Relaxed point defects in Zr2BN (Cmcm)

Each is one defect in a periodic cell, named by the atoms that it adds and removes. Nearby atoms may have rearranged, and its site needn't be the most stable one. Unless it was free, the lattice is the bulk crystal's, which may come from another functional.

One Zr vacancy (B18N18Zr35), relaxed in r2SCAN:
71
Lattice="0 0 9.6115 5.0504 -9.5551 0 20.2017 -19.1102 0" pbc="T T T"
N 21.897 -25.017 0.801
Zr 21.933 -22.81 0.801
B 18.504 -19.588 0.801
Zr 16.848 -17.701 0.801
N 13.456 -15.462 0.801
Zr 13.42 -13.254 0.801
B 6.749 -10.033 0.801
B 10.101 -9.915 0.801
Zr 5.05 -8.231 0.801
Zr 8.405 -8.146 0.801
N 5.05 -6 0.801
N 20.202 -22.747 2.391
Zr 16.805 -20.516 2.379
Zr 20.202 -20.515 2.408
B 18.514 -18.718 2.399
B 15.151 -18.634 2.402
Zr 15.151 -15.406 2.408
Zr 11.724 -15.348 2.362
Zr 8.447 -10.961 2.379
B 6.738 -9.163 2.399
Zr 3.427 -5.793 2.362
N 11.854 -13.169 2.46
N 3.297 -3.614 2.46
Zr 10.101 -13.241 3.919
N 21.898 -25.031 3.994
Zr 21.858 -22.823 4.028
B 18.515 -19.56 4.001
Zr 16.847 -17.724 3.999
N 13.455 -15.476 3.994
Zr 13.495 -13.268 4.028
B 6.737 -10.005 4.001
B 10.101 -9.983 3.999
Zr 5.05 -8.176 4
Zr 8.405 -8.169 3.999
N 5.05 -5.909 3.996
N 20.202 -22.748 5.607
Zr 16.825 -20.499 5.607
Zr 20.202 -20.496 5.607
B 15.151 -18.673 5.607
B 18.516 -18.685 5.607
Zr 11.775 -15.39 5.607
Zr 15.151 -15.418 5.607
N 11.76 -13.181 5.607
Zr 8.427 -10.944 5.607
B 6.736 -9.13 5.607
Zr 3.376 -5.835 5.607
N 3.391 -3.626 5.607
N 21.898 -25.031 7.219
Zr 21.858 -22.823 7.185
B 18.515 -19.56 7.212
Zr 16.847 -17.724 7.215
N 13.455 -15.476 7.219
Zr 13.495 -13.268 7.185
B 6.737 -10.005 7.212
B 10.101 -9.983 7.214
Zr 5.05 -8.176 7.214
Zr 8.405 -8.169 7.215
N 5.05 -5.909 7.217
Zr 10.101 -13.241 7.295
N 20.202 -22.747 8.823
Zr 16.805 -20.516 8.834
Zr 20.202 -20.515 8.806
B 18.514 -18.718 8.814
B 15.151 -18.634 8.812
Zr 15.151 -15.406 8.806
N 11.854 -13.169 8.754
Zr 8.447 -10.961 8.834
B 6.738 -9.163 8.814
N 3.297 -3.614 8.754
Zr 11.724 -15.348 8.851
Zr 3.427 -5.793 8.851

One N vacancy (B18N17Zr36), relaxed in r2SCAN:
71
Lattice="0 0 9.6115 5.0504 -9.5551 0 20.2017 -19.1102 0" pbc="T T T"
N 21.854 -25.031 0.801
Zr 21.923 -22.825 0.801
B 18.524 -19.525 0.801
Zr 16.844 -17.719 0.801
N 13.499 -15.476 0.801
Zr 13.43 -13.27 0.801
Zr 10.101 -13.174 0.801
B 6.728 -9.97 0.801
B 10.101 -10.033 0.801
Zr 5.05 -8.164 0.801
Zr 8.408 -8.164 0.801
N 20.202 -22.735 2.397
Zr 16.844 -20.494 2.406
Zr 20.202 -20.491 2.396
B 15.151 -18.691 2.402
B 18.515 -18.668 2.41
Zr 11.809 -15.424 2.421
Zr 15.151 -15.396 2.395
N 11.801 -13.188 2.425
Zr 8.408 -10.939 2.406
B 6.737 -9.113 2.41
Zr 3.342 -5.869 2.421
N 3.35 -3.633 2.425
N 21.876 -25.024 4.01
Zr 21.886 -22.817 4.002
B 18.52 -19.535 4.008
Zr 16.828 -17.724 4.006
N 13.477 -15.469 4.01
Zr 10.101 -13.28 3.969
Zr 13.467 -13.262 4.002
B 6.732 -9.98 4.008
B 10.101 -9.987 4.004
Zr 5.05 -8.158 3.984
Zr 8.424 -8.169 4.006
N 5.05 -5.918 4.018
N 20.202 -22.736 5.607
Zr 16.832 -20.497 5.607
Zr 20.202 -20.484 5.607
B 15.151 -18.681 5.607
B 18.518 -18.67 5.607
Zr 11.772 -15.406 5.607
Zr 15.151 -15.396 5.607
N 11.773 -13.186 5.607
Zr 8.42 -10.942 5.607
B 6.734 -9.115 5.607
Zr 3.379 -5.85 5.607
N 3.378 -3.631 5.607
N 21.876 -25.024 7.203
Zr 21.886 -22.817 7.211
B 18.52 -19.535 7.205
Zr 16.828 -17.724 7.207
N 13.477 -15.469 7.203
Zr 10.101 -13.28 7.245
Zr 13.467 -13.262 7.211
B 6.732 -9.98 7.205
B 10.101 -9.987 7.209
Zr 5.05 -8.158 7.229
Zr 8.424 -8.169 7.207
N 5.05 -5.918 7.195
N 20.202 -22.735 8.816
Zr 16.844 -20.494 8.808
Zr 20.202 -20.491 8.818
B 15.151 -18.691 8.811
B 18.515 -18.668 8.804
Zr 11.809 -15.424 8.792
Zr 15.151 -15.396 8.818
N 11.801 -13.188 8.788
Zr 8.408 -10.939 8.808
B 6.737 -9.113 8.804
Zr 3.342 -5.869 8.792
N 3.35 -3.633 8.788
